Relaxed structures from a DFT study of an adlayer of CH3 on Ru(10-15)

They can include metastable forms and reference structures, such as a clean host or a free molecule. Learned potentials proposed many of the starting structures, and made any amorphous part.

A slab (CH3Ru80), relaxed in rev-vdW-DF2 with the first 40 atoms held:
84
Lattice="12.5651 0 0 -1.1695 10.7792 0 0 0 25" pbc="T T F"
Ru 6.883 0.747 6
Ru 6.591 3.442 6
Ru 6.299 6.136 6
Ru 6.006 8.831 6
Ru 0.308 0.034 6.134
Ru 0.016 2.728 6.134
Ru -0.276 5.423 6.134
Ru -0.569 8.118 6.134
Ru 4.544 1.856 6.803
Ru 4.252 4.551 6.803
Ru 3.96 7.246 6.803
Ru 3.667 9.941 6.803
Ru 10.535 1.143 6.937
Ru 10.242 3.838 6.937
Ru 9.95 6.533 6.937
Ru 9.657 9.227 6.937
Ru 2.498 0.271 7.607
Ru 2.205 2.966 7.607
Ru 1.913 5.661 7.607
Ru 1.621 8.355 7.607
Ru 8.196 2.252 7.741
Ru 7.903 4.947 7.741
Ru 7.611 7.642 7.741
Ru 7.318 10.337 7.741
Ru 0.159 1.381 8.411
Ru -0.134 4.075 8.411
Ru -0.426 6.77 8.411
Ru -0.718 9.465 8.411
Ru 6.149 0.667 8.544
Ru 5.857 3.362 8.544
Ru 5.564 6.057 8.544
Ru 5.272 8.752 8.544
Ru 10.385 2.49 9.214
Ru 10.092 5.185 9.214
Ru 9.8 7.88 9.214
Ru 9.508 10.574 9.214
Ru 3.81 1.777 9.348
Ru 3.518 4.471 9.348
Ru 3.225 7.166 9.348
Ru 2.933 9.861 9.348
Ru 8.348 0.906 10.01
Ru 8.056 3.6 10.008
Ru 7.767 6.297 10.012
Ru 7.47 8.991 10.009
Ru 1.767 0.186 10.118
Ru 1.472 2.888 10.117
Ru 1.181 5.576 10.112
Ru 0.887 8.279 10.113
Ru 6 2.015 10.796
Ru 5.711 4.709 10.795
Ru 5.416 7.405 10.796
Ru 5.127 10.099 10.794
Ru 11.965 1.299 10.938
Ru 11.677 3.988 10.94
Ru 11.396 6.695 10.947
Ru 11.083 9.392 10.923
Ru 3.926 0.426 11.644
Ru 3.631 3.119 11.648
Ru 3.345 5.813 11.645
Ru 3.047 8.511 11.649
Ru 9.626 2.412 11.74
Ru 9.335 5.099 11.729
Ru 9.053 7.8 11.729
Ru 8.755 10.487 11.739
Ru 1.577 1.527 12.322
Ru 1.276 4.229 12.331
Ru 1.034 6.927 12.306
Ru 0.676 9.602 12.334
Ru 7.547 0.82 12.472
Ru 7.259 3.516 12.469
Ru 6.962 6.208 12.472
Ru 6.673 8.904 12.47
Ru 11.89 2.643 13.085
Ru 11.592 5.375 13.112
Ru 11.337 7.971 13.135
Ru 11.005 10.743 13.085
Ru 5.32 1.941 13.231
Ru 5.03 4.636 13.229
Ru 4.74 7.331 13.231
Ru 4.443 10.025 13.228
C 11.167 6.805 14.92
H 11.369 5.686 15.083
H 10.138 6.954 15.282
H -0.664 7.284 15.588

A slab (CH3Ru80), relaxed in rev-vdW-DF2 with the first 40 atoms held:
84
Lattice="12.5651 0 0 -1.1695 10.7792 0 0 0 25" pbc="T T F"
Ru 6.883 0.747 6
Ru 6.591 3.442 6
Ru 6.299 6.136 6
Ru 6.006 8.831 6
Ru 0.308 0.034 6.134
Ru 0.016 2.728 6.134
Ru -0.276 5.423 6.134
Ru -0.569 8.118 6.134
Ru 4.544 1.856 6.803
Ru 4.252 4.551 6.803
Ru 3.96 7.246 6.803
Ru 3.667 9.941 6.803
Ru 10.535 1.143 6.937
Ru 10.242 3.838 6.937
Ru 9.95 6.533 6.937
Ru 9.657 9.227 6.937
Ru 2.498 0.271 7.607
Ru 2.205 2.966 7.607
Ru 1.913 5.661 7.607
Ru 1.621 8.355 7.607
Ru 8.196 2.252 7.741
Ru 7.903 4.947 7.741
Ru 7.611 7.642 7.741
Ru 7.318 10.337 7.741
Ru 0.159 1.381 8.411
Ru -0.134 4.075 8.411
Ru -0.426 6.77 8.411
Ru -0.718 9.465 8.411
Ru 6.149 0.667 8.544
Ru 5.857 3.362 8.544
Ru 5.564 6.057 8.544
Ru 5.272 8.752 8.544
Ru 10.385 2.49 9.214
Ru 10.092 5.185 9.214
Ru 9.8 7.88 9.214
Ru 9.508 10.574 9.214
Ru 3.81 1.777 9.348
Ru 3.518 4.471 9.348
Ru 3.225 7.166 9.348
Ru 2.933 9.861 9.348
Ru 8.348 0.905 10.009
Ru 8.059 3.602 10.012
Ru 7.762 6.297 10.009
Ru 7.471 8.991 10.01
Ru 1.765 0.193 10.117
Ru 1.474 2.881 10.113
Ru 1.179 5.584 10.112
Ru 0.89 8.27 10.118
Ru 6.003 2.014 10.795
Ru 5.708 4.71 10.796
Ru 5.42 7.404 10.794
Ru 5.123 10.099 10.796
Ru 11.97 1.293 10.94
Ru 11.689 4.001 10.947
Ru 11.375 6.698 10.923
Ru 11.088 9.383 10.938
Ru 3.923 0.424 11.648
Ru 3.637 3.118 11.646
Ru 3.34 5.816 11.649
Ru 3.049 8.511 11.644
Ru 9.628 2.405 11.729
Ru 9.345 5.105 11.729
Ru 9.047 7.793 11.739
Ru 8.749 10.496 11.74
Ru 1.568 1.534 12.331
Ru 1.325 4.233 12.306
Ru 0.969 6.908 12.334
Ru 0.7 9.612 12.322
Ru 7.552 0.821 12.469
Ru 7.255 3.513 12.472
Ru 6.966 6.209 12.469
Ru 6.67 8.904 12.472
Ru 11.884 2.681 13.112
Ru 11.63 5.277 13.134
Ru 11.298 8.049 13.085
Ru 11.012 10.727 13.085
Ru 5.323 1.941 13.229
Ru 5.032 4.637 13.231
Ru 4.735 7.33 13.228
Ru 4.443 10.025 13.231
C 11.456 4.115 14.921
H 11.648 2.994 15.08
H 10.427 4.271 15.281
H -0.372 4.587 15.591

A slab (CH3Ru80), relaxed in rev-vdW-DF2 with the first 40 atoms held:
84
Lattice="12.5651 0 0 -1.1695 10.7792 0 0 0 25" pbc="T T F"
Ru 6.883 0.747 6
Ru 6.591 3.442 6
Ru 6.299 6.136 6
Ru 6.006 8.831 6
Ru 0.308 0.034 6.134
Ru 0.016 2.728 6.134
Ru -0.276 5.423 6.134
Ru -0.569 8.118 6.134
Ru 4.544 1.856 6.803
Ru 4.252 4.551 6.803
Ru 3.96 7.246 6.803
Ru 3.667 9.941 6.803
Ru 10.535 1.143 6.937
Ru 10.242 3.838 6.937
Ru 9.95 6.533 6.937
Ru 9.657 9.227 6.937
Ru 2.498 0.271 7.607
Ru 2.205 2.966 7.607
Ru 1.913 5.661 7.607
Ru 1.621 8.355 7.607
Ru 8.196 2.252 7.741
Ru 7.903 4.947 7.741
Ru 7.611 7.642 7.741
Ru 7.318 10.337 7.741
Ru 0.159 1.381 8.411
Ru -0.134 4.075 8.411
Ru -0.426 6.77 8.411
Ru -0.718 9.465 8.411
Ru 6.149 0.667 8.544
Ru 5.857 3.362 8.544
Ru 5.564 6.057 8.544
Ru 5.272 8.752 8.544
Ru 10.385 2.49 9.214
Ru 10.092 5.185 9.214
Ru 9.8 7.88 9.214
Ru 9.508 10.574 9.214
Ru 3.81 1.777 9.348
Ru 3.518 4.471 9.348
Ru 3.225 7.166 9.348
Ru 2.933 9.861 9.348
Ru 8.348 0.905 10.008
Ru 8.059 3.602 10.012
Ru 7.762 6.296 10.009
Ru 7.471 8.991 10.01
Ru 1.765 0.193 10.117
Ru 1.474 2.881 10.112
Ru 1.179 5.584 10.113
Ru 0.89 8.27 10.118
Ru 6.003 2.014 10.795
Ru 5.708 4.71 10.796
Ru 5.42 7.404 10.794
Ru 5.123 10.099 10.796
Ru 11.97 1.293 10.94
Ru 11.689 4.001 10.948
Ru 11.375 6.698 10.922
Ru 11.088 9.383 10.938
Ru 3.923 0.424 11.648
Ru 3.637 3.118 11.645
Ru 3.34 5.816 11.649
Ru 3.049 8.511 11.644
Ru 9.628 2.405 11.729
Ru 9.345 5.106 11.729
Ru 9.047 7.793 11.739
Ru 8.749 10.496 11.74
Ru 1.568 1.534 12.331
Ru 1.326 4.233 12.306
Ru 0.969 6.907 12.334
Ru 0.7 9.612 12.322
Ru 7.551 0.821 12.469
Ru 7.255 3.513 12.472
Ru 6.965 6.209 12.47
Ru 6.67 8.904 12.472
Ru 11.885 2.681 13.112
Ru 11.629 5.277 13.135
Ru 11.298 8.049 13.085
Ru 11.013 10.727 13.085
Ru 5.323 1.941 13.229
Ru 5.032 4.637 13.231
Ru 4.735 7.33 13.228
Ru 4.443 10.025 13.231
C 11.458 4.113 14.921
H 11.662 2.995 15.084
H 10.428 4.263 15.281
H -0.374 4.593 15.589

A slab (CH3Ru80), relaxed in rev-vdW-DF2 with the first 40 atoms held:
84
Lattice="12.5651 0 0 -1.1695 10.7792 0 0 0 25" pbc="T T F"
Ru 6.883 0.747 6
Ru 6.591 3.442 6
Ru 6.299 6.136 6
Ru 6.006 8.831 6
Ru 0.308 0.034 6.134
Ru 0.016 2.728 6.134
Ru -0.276 5.423 6.134
Ru -0.569 8.118 6.134
Ru 4.544 1.856 6.803
Ru 4.252 4.551 6.803
Ru 3.96 7.246 6.803
Ru 3.667 9.941 6.803
Ru 10.535 1.143 6.937
Ru 10.242 3.838 6.937
Ru 9.95 6.533 6.937
Ru 9.657 9.227 6.937
Ru 2.498 0.271 7.607
Ru 2.205 2.966 7.607
Ru 1.913 5.661 7.607
Ru 1.621 8.355 7.607
Ru 8.196 2.252 7.741
Ru 7.903 4.947 7.741
Ru 7.611 7.642 7.741
Ru 7.318 10.337 7.741
Ru 0.159 1.381 8.411
Ru -0.134 4.075 8.411
Ru -0.426 6.77 8.411
Ru -0.718 9.465 8.411
Ru 6.149 0.667 8.544
Ru 5.857 3.362 8.544
Ru 5.564 6.057 8.544
Ru 5.272 8.752 8.544
Ru 10.385 2.49 9.214
Ru 10.092 5.185 9.214
Ru 9.8 7.88 9.214
Ru 9.508 10.574 9.214
Ru 3.81 1.777 9.348
Ru 3.518 4.471 9.348
Ru 3.225 7.166 9.348
Ru 2.933 9.861 9.348
Ru 8.347 0.904 10.012
Ru 8.053 3.601 10.011
Ru 7.761 6.297 10.011
Ru 7.472 8.99 10.009
Ru 1.766 0.19 10.111
Ru 1.474 2.885 10.11
Ru 1.181 5.581 10.108
Ru 0.891 8.275 10.112
Ru 6.006 2.01 10.793
Ru 5.704 4.711 10.791
Ru 5.417 7.4 10.792
Ru 5.124 10.101 10.792
Ru 11.971 1.297 10.934
Ru 11.673 3.993 10.933
Ru 11.384 6.69 10.935
Ru 11.09 9.383 10.936
Ru 3.928 0.426 11.646
Ru 3.638 3.128 11.62
Ru 9.625 2.408 11.742
Ru 9.329 5.104 11.745
Ru 3.343 5.812 11.653
Ru 9.047 7.799 11.739
Ru 3.049 8.513 11.655
Ru 8.752 10.492 11.743
Ru 1.583 1.534 12.318
Ru 1.285 4.226 12.316
Ru 0.993 6.924 12.322
Ru 0.702 9.617 12.323
Ru 7.545 0.822 12.474
Ru 7.293 3.512 12.453
Ru 6.95 6.197 12.478
Ru 6.671 8.901 12.467
Ru 11.889 2.653 13.08
Ru 11.596 5.347 13.079
Ru 11.308 8.043 13.08
Ru 11.016 10.741 13.079
Ru 4.737 7.331 13.225
Ru 4.448 10.025 13.226
Ru 5.297 1.919 13.257
Ru 5.022 4.662 13.287
C 5.127 3.373 15.011
H 5.445 2.293 15.221
H 4.123 3.487 15.452
H 5.879 3.947 15.579

A slab (C4H12Ru80), relaxed in rev-vdW-DF2 with the first 40 atoms held:
96
Lattice="12.5651 0 0 -1.1695 10.7792 0 0 0 25" pbc="T T F"
Ru 6.883 0.747 6
Ru 6.591 3.442 6
Ru 6.299 6.136 6
Ru 6.006 8.831 6
Ru 0.308 0.034 6.134
Ru 0.016 2.728 6.134
Ru -0.276 5.423 6.134
Ru -0.569 8.118 6.134
Ru 4.544 1.856 6.803
Ru 4.252 4.551 6.803
Ru 3.96 7.246 6.803
Ru 3.667 9.941 6.803
Ru 10.535 1.143 6.937
Ru 10.242 3.838 6.937
Ru 9.95 6.533 6.937
Ru 9.657 9.227 6.937
Ru 2.498 0.271 7.607
Ru 2.205 2.966 7.607
Ru 1.913 5.661 7.607
Ru 1.621 8.355 7.607
Ru 8.196 2.252 7.741
Ru 7.903 4.947 7.741
Ru 7.611 7.642 7.741
Ru 7.318 10.337 7.741
Ru 0.159 1.381 8.411
Ru -0.134 4.075 8.411
Ru -0.426 6.77 8.411
Ru -0.718 9.465 8.411
Ru 6.149 0.667 8.544
Ru 5.857 3.362 8.544
Ru 5.564 6.057 8.544
Ru 5.272 8.752 8.544
Ru 10.385 2.49 9.214
Ru 10.092 5.185 9.214
Ru 9.8 7.88 9.214
Ru 9.508 10.574 9.214
Ru 3.81 1.777 9.348
Ru 3.518 4.471 9.348
Ru 3.225 7.166 9.348
Ru 2.933 9.861 9.348
Ru 8.352 0.908 10.021
Ru 8.05 3.6 10.014
Ru 7.768 6.294 10.021
Ru 7.47 8.991 10.014
Ru 1.76 0.183 10.114
Ru 1.467 2.893 10.116
Ru 1.175 5.572 10.114
Ru 0.883 8.281 10.116
Ru 6.007 2.009 10.792
Ru 5.711 4.71 10.787
Ru 5.42 7.395 10.791
Ru 5.123 10.101 10.787
Ru 11.662 3.991 10.9
Ru 11.094 9.383 10.945
Ru 11.982 1.305 10.953
Ru 11.399 6.685 10.953
Ru 3.929 0.421 11.646
Ru 3.633 3.129 11.622
Ru 3.343 5.811 11.645
Ru 3.05 8.52 11.621
Ru 9.642 2.418 11.723
Ru 9.345 5.098 11.73
Ru 9.039 7.804 11.723
Ru 8.742 10.487 11.731
Ru 1.619 1.545 12.307
Ru 1.231 4.219 12.344
Ru 1.035 6.924 12.308
Ru 0.681 9.612 12.338
Ru 7.53 0.807 12.484
Ru 7.287 3.512 12.456
Ru 6.945 6.201 12.485
Ru 6.703 8.901 12.453
Ru 11.919 2.584 13.142
Ru 11.606 5.419 13.139
Ru 11.318 8.014 13.117
Ru 11.012 10.766 13.114
Ru 5.305 1.906 13.257
Ru 5.02 4.678 13.282
Ru 4.72 7.294 13.256
Ru 4.436 10.07 13.284
C 11.737 1.43 14.922
C 11.194 6.514 14.922
C 5.026 3.349 14.989
C 4.432 8.738 14.986
H 11.924 0.305 15.072
H 11.147 7.654 15.076
H 5.351 2.28 15.232
H 4.751 7.667 15.23
H 10.707 1.586 15.278
H 10.218 6.15 15.283
H 4 3.455 15.377
H 3.405 8.847 15.372
H -0.095 1.893 15.602
H 5.741 3.948 15.58
H -0.556 6.209 15.598
H 5.148 9.334 15.58

A slab (C4H12Ru80), relaxed in rev-vdW-DF2 with the first 40 atoms held:
96
Lattice="12.5651 0 0 -1.1695 10.7792 0 0 0 25" pbc="T T F"
Ru 6.883 0.747 6
Ru 6.591 3.442 6
Ru 6.299 6.136 6
Ru 6.006 8.831 6
Ru 0.308 0.034 6.134
Ru 0.016 2.728 6.134
Ru -0.276 5.423 6.134
Ru -0.569 8.118 6.134
Ru 4.544 1.856 6.803
Ru 4.252 4.551 6.803
Ru 3.96 7.246 6.803
Ru 3.667 9.941 6.803
Ru 10.535 1.143 6.937
Ru 10.242 3.838 6.937
Ru 9.95 6.533 6.937
Ru 9.657 9.227 6.937
Ru 2.498 0.271 7.607
Ru 2.205 2.966 7.607
Ru 1.913 5.661 7.607
Ru 1.621 8.355 7.607
Ru 8.196 2.252 7.741
Ru 7.903 4.947 7.741
Ru 7.611 7.642 7.741
Ru 7.318 10.337 7.741
Ru 0.159 1.381 8.411
Ru -0.134 4.075 8.411
Ru -0.426 6.77 8.411
Ru -0.718 9.465 8.411
Ru 6.149 0.667 8.544
Ru 5.857 3.362 8.544
Ru 5.564 6.057 8.544
Ru 5.272 8.752 8.544
Ru 10.385 2.49 9.214
Ru 10.092 5.185 9.214
Ru 9.8 7.88 9.214
Ru 9.508 10.574 9.214
Ru 3.81 1.777 9.348
Ru 3.518 4.471 9.348
Ru 3.225 7.166 9.348
Ru 2.933 9.861 9.348
Ru 8.342 0.905 10.005
Ru 8.064 3.603 10.012
Ru 7.757 6.295 10.005
Ru 7.479 8.992 10.012
Ru 1.754 0.194 10.113
Ru 1.472 2.877 10.122
Ru 1.169 5.584 10.113
Ru 0.887 8.266 10.122
Ru 6.012 2.003 10.792
Ru 5.711 4.72 10.795
Ru 5.427 7.393 10.792
Ru 5.126 10.11 10.795
Ru 11.963 1.302 10.921
Ru 11.688 4 10.949
Ru 11.378 6.692 10.921
Ru 11.104 9.389 10.949
Ru 3.904 0.423 11.637
Ru 3.629 3.119 11.639
Ru 3.319 5.813 11.637
Ru 3.044 8.508 11.639
Ru 9.632 2.393 11.719
Ru 9.34 5.115 11.722
Ru 9.047 7.783 11.719
Ru 8.756 10.504 11.722
Ru 1.537 1.52 12.344
Ru 1.321 4.226 12.313
Ru 0.952 6.909 12.343
Ru 0.736 9.616 12.313
Ru 7.588 0.824 12.45
Ru 7.246 3.512 12.502
Ru 7.003 6.213 12.45
Ru 6.661 8.901 12.502
Ru 11.871 2.675 13.118
Ru 11.618 5.276 13.136
Ru 11.286 8.065 13.118
Ru 11.034 10.665 13.135
Ru 5.292 1.945 13.223
Ru 5.003 4.628 13.228
Ru 4.707 7.335 13.223
Ru 4.418 10.018 13.228
C 6.345 3.415 14.617
C 5.76 8.804 14.617
H 7.447 3.531 14.764
H 6.862 8.921 14.766
C 11.423 4.111 14.919
C 10.836 9.505 14.92
H 11.631 2.993 15.085
H 11.043 8.387 15.084
H 6.069 2.474 15.173
H 5.878 4.272 15.18
H 5.484 7.863 15.173
H 5.291 9.661 15.18
H 10.393 4.26 15.278
H 9.806 9.654 15.28
H -0.414 4.595 15.591
H -1 9.988 15.592

A slab (C4H12Ru80), relaxed in rev-vdW-DF2 with the first 40 atoms held:
96
Lattice="12.5651 0 0 -1.1695 10.7792 0 0 0 25" pbc="T T F"
Ru 6.883 0.747 6
Ru 6.591 3.442 6
Ru 6.299 6.136 6
Ru 6.006 8.831 6
Ru 0.308 0.034 6.134
Ru 0.016 2.728 6.134
Ru -0.276 5.423 6.134
Ru -0.569 8.118 6.134
Ru 4.544 1.856 6.803
Ru 4.252 4.551 6.803
Ru 3.96 7.246 6.803
Ru 3.667 9.941 6.803
Ru 10.535 1.143 6.937
Ru 10.242 3.838 6.937
Ru 9.95 6.533 6.937
Ru 9.657 9.227 6.937
Ru 2.498 0.271 7.607
Ru 2.205 2.966 7.607
Ru 1.913 5.661 7.607
Ru 1.621 8.355 7.607
Ru 8.196 2.252 7.741
Ru 7.903 4.947 7.741
Ru 7.611 7.642 7.741
Ru 7.318 10.337 7.741
Ru 0.159 1.381 8.411
Ru -0.134 4.075 8.411
Ru -0.426 6.77 8.411
Ru -0.718 9.465 8.411
Ru 6.149 0.667 8.544
Ru 5.857 3.362 8.544
Ru 5.564 6.057 8.544
Ru 5.272 8.752 8.544
Ru 10.385 2.49 9.214
Ru 10.092 5.185 9.214
Ru 9.8 7.88 9.214
Ru 9.508 10.574 9.214
Ru 3.81 1.777 9.348
Ru 3.518 4.471 9.348
Ru 3.225 7.166 9.348
Ru 2.933 9.861 9.348
Ru 8.351 0.907 10.02
Ru 8.053 3.6 10.014
Ru 7.767 6.296 10.021
Ru 7.468 8.99 10.014
Ru 1.761 0.18 10.114
Ru 1.466 2.89 10.116
Ru 1.177 5.57 10.114
Ru 0.881 8.28 10.116
Ru 6.006 2.006 10.791
Ru 5.71 4.709 10.787
Ru 5.421 7.396 10.791
Ru 5.125 10.099 10.787
Ru 11.669 3.996 10.923
Ru 11.085 9.386 10.925
Ru 11.983 1.307 10.951
Ru 11.399 6.696 10.951
Ru 3.932 0.421 11.643
Ru 3.631 3.128 11.625
Ru 3.347 5.81 11.643
Ru 3.046 8.517 11.625
Ru 9.635 2.414 11.724
Ru 9.334 5.095 11.73
Ru 9.051 7.803 11.724
Ru 8.748 10.485 11.729
Ru 1.621 1.534 12.307
Ru 1.248 4.211 12.341
Ru 1.036 6.924 12.307
Ru 0.664 9.601 12.341
Ru 7.53 0.808 12.485
Ru 7.287 3.512 12.454
Ru 6.945 6.198 12.485
Ru 6.702 8.901 12.454
Ru 11.93 2.58 13.138
Ru 11.587 5.372 13.115
Ru 11.344 7.969 13.139
Ru 11.005 10.762 13.115
Ru 5.305 1.906 13.257
Ru 5.021 4.678 13.283
Ru 4.72 7.295 13.257
Ru 4.436 10.067 13.283
C 11.731 1.419 14.921
C 11.137 6.804 14.919
C 5.019 3.351 14.989
C 4.437 8.741 14.988
H 11.915 0.296 15.082
H 11.332 5.682 15.076
H 5.329 2.276 15.231
H 4.752 7.667 15.232
H 10.7 1.583 15.27
H 10.103 6.956 15.265
H 3.992 3.467 15.374
H 3.41 8.854 15.374
H -0.102 1.888 15.597
H 5.738 3.941 15.584
H -0.702 7.277 15.601
H 5.155 9.334 15.581

A slab (C4H12Ru80), relaxed in rev-vdW-DF2 with the first 40 atoms held:
96
Lattice="12.5651 0 0 -1.1695 10.7792 0 0 0 25" pbc="T T F"
Ru 6.883 0.747 6
Ru 6.591 3.442 6
Ru 6.299 6.136 6
Ru 6.006 8.831 6
Ru 0.308 0.034 6.134
Ru 0.016 2.728 6.134
Ru -0.276 5.423 6.134
Ru -0.569 8.118 6.134
Ru 4.544 1.856 6.803
Ru 4.252 4.551 6.803
Ru 3.96 7.246 6.803
Ru 3.667 9.941 6.803
Ru 10.535 1.143 6.937
Ru 10.242 3.838 6.937
Ru 9.95 6.533 6.937
Ru 9.657 9.227 6.937
Ru 2.498 0.271 7.607
Ru 2.205 2.966 7.607
Ru 1.913 5.661 7.607
Ru 1.621 8.355 7.607
Ru 8.196 2.252 7.741
Ru 7.903 4.947 7.741
Ru 7.611 7.642 7.741
Ru 7.318 10.337 7.741
Ru 0.159 1.381 8.411
Ru -0.134 4.075 8.411
Ru -0.426 6.77 8.411
Ru -0.718 9.465 8.411
Ru 6.149 0.667 8.544
Ru 5.857 3.362 8.544
Ru 5.564 6.057 8.544
Ru 5.272 8.752 8.544
Ru 10.385 2.49 9.214
Ru 10.092 5.185 9.214
Ru 9.8 7.88 9.214
Ru 9.508 10.574 9.214
Ru 3.81 1.777 9.348
Ru 3.518 4.471 9.348
Ru 3.225 7.166 9.348
Ru 2.933 9.861 9.348
Ru 8.35 0.902 10.017
Ru 8.055 3.601 10.011
Ru 7.763 6.299 10.015
Ru 7.473 8.99 10.013
Ru 1.758 0.181 10.114
Ru 1.47 2.892 10.117
Ru 1.172 5.576 10.112
Ru 0.883 8.283 10.12
Ru 6.002 2.004 10.791
Ru 5.703 4.715 10.784
Ru 5.424 7.395 10.79
Ru 5.135 10.108 10.786
Ru 11.68 3.993 10.944
Ru 11.08 9.381 10.899
Ru 11.982 1.294 10.952
Ru 11.395 6.696 10.952
Ru 3.918 0.434 11.637
Ru 3.644 3.13 11.624
Ru 3.333 5.8 11.642
Ru 3.037 8.514 11.645
Ru 9.618 2.408 11.726
Ru 9.323 5.1 11.73
Ru 9.061 7.803 11.718
Ru 8.768 10.491 11.723
Ru 1.617 1.534 12.309
Ru 1.264 4.225 12.337
Ru 1.029 6.934 12.312
Ru 0.646 9.611 12.347
Ru 7.552 0.856 12.47
Ru 7.285 3.511 12.45
Ru 6.963 6.164 12.473
Ru 6.67 8.902 12.495
Ru 12.186 0.03 13.139
Ru 11.894 2.625 13.116
Ru 11.591 5.374 13.113
Ru 11.33 7.973 13.142
Ru 4.718 7.331 13.228
Ru 4.427 10.019 13.222
Ru 5.293 1.924 13.256
Ru 5.017 4.654 13.283
C 5.765 8.802 14.613
H 6.874 8.919 14.731
C 11.779 1.116 14.926
C 11.141 6.826 14.924
C 5.124 3.385 15.018
H 11.737 2.254 15.078
H 11.336 5.703 15.074
H 5.387 2.286 15.215
H 5.504 7.866 15.181
H 5.313 9.662 15.181
H 10.805 0.755 15.293
H 10.109 6.975 15.282
H 4.124 3.534 15.459
H 0.032 0.809 15.599
H 5.898 3.915 15.598
H -0.695 7.295 15.604

A slab (C6H18Ru80), relaxed in rev-vdW-DF2 with the first 40 atoms held:
104
Lattice="12.5651 0 0 -1.1695 10.7792 0 0 0 25" pbc="T T F"
Ru 6.883 0.747 6
Ru 6.591 3.442 6
Ru 6.299 6.136 6
Ru 6.006 8.831 6
Ru 0.308 0.034 6.134
Ru 0.016 2.728 6.134
Ru -0.276 5.423 6.134
Ru -0.569 8.118 6.134
Ru 4.544 1.856 6.803
Ru 4.252 4.551 6.803
Ru 3.96 7.246 6.803
Ru 3.667 9.941 6.803
Ru 10.535 1.143 6.937
Ru 10.242 3.838 6.937
Ru 9.95 6.533 6.937
Ru 9.657 9.227 6.937
Ru 2.498 0.271 7.607
Ru 2.205 2.966 7.607
Ru 1.913 5.661 7.607
Ru 1.621 8.355 7.607
Ru 8.196 2.252 7.741
Ru 7.903 4.947 7.741
Ru 7.611 7.642 7.741
Ru 7.318 10.337 7.741
Ru 0.159 1.381 8.411
Ru -0.134 4.075 8.411
Ru -0.426 6.77 8.411
Ru -0.718 9.465 8.411
Ru 6.149 0.667 8.544
Ru 5.857 3.362 8.544
Ru 5.564 6.057 8.544
Ru 5.272 8.752 8.544
Ru 10.385 2.49 9.214
Ru 10.092 5.185 9.214
Ru 9.8 7.88 9.214
Ru 9.508 10.574 9.214
Ru 3.81 1.777 9.348
Ru 3.518 4.471 9.348
Ru 3.225 7.166 9.348
Ru 2.933 9.861 9.348
Ru 8.347 0.908 10.022
Ru 8.056 3.6 10.02
Ru 7.761 6.291 10.012
Ru 7.467 8.994 10.012
Ru 1.762 0.19 10.118
Ru 1.467 2.887 10.111
Ru 1.177 5.58 10.121
Ru 0.881 8.275 10.121
Ru 5.995 2.012 10.796
Ru 5.726 4.704 10.778
Ru 5.41 7.404 10.768
Ru 5.139 10.11 10.779
Ru 11.98 1.312 10.925
Ru 11.687 3.978 10.929
Ru 11.391 6.706 10.932
Ru 11.104 9.371 10.933
Ru 3.931 0.443 11.627
Ru 3.644 3.102 11.634
Ru 3.33 5.826 11.634
Ru 3.035 8.498 11.639
Ru 9.626 2.408 11.74
Ru 9.343 5.096 11.718
Ru 9.064 7.799 11.7
Ru 8.756 10.5 11.718
Ru 1.607 1.555 12.317
Ru 1.307 4.215 12.325
Ru 0.974 6.917 12.343
Ru 0.681 9.616 12.342
Ru 7.56 0.826 12.466
Ru 7.274 3.51 12.463
Ru 6.97 6.224 12.495
Ru 6.68 8.892 12.494
Ru 12.167 0.011 13.08
Ru 11.596 5.296 13.082
Ru 11.335 8.044 13.128
Ru 4.957 4.617 13.221
Ru 4.722 7.33 13.216
Ru 4.368 10.028 13.221
Ru 11.952 2.655 13.275
Ru 5.34 1.947 13.392
C 6.712 7.547 14.378
H 7.443 6.729 14.601
H 7.251 8.504 14.601
H 12.132 0.088 15.021
C 11.93 1.223 14.962
C 11.758 4.079 14.965
H 11.774 5.232 15.016
C 10.404 7.911 14.998
C 5.523 0.522 15.06
C 5.291 3.381 15.059
H 5.224 4.546 15.106
H 5.895 7.459 15.136
H 4.525 10.147 15.117
H 9.9 6.945 15.152
H 9.679 8.724 15.152
H 10.934 1.343 15.416
H 10.836 3.79 15.493
H 4.578 0.659 15.611
H 0.145 1.611 15.631
H 6.22 3.206 15.618
H 0.077 3.837 15.57
H 6.371 0.887 15.656
H 4.42 3.058 15.653
H 11.238 8.013 15.716
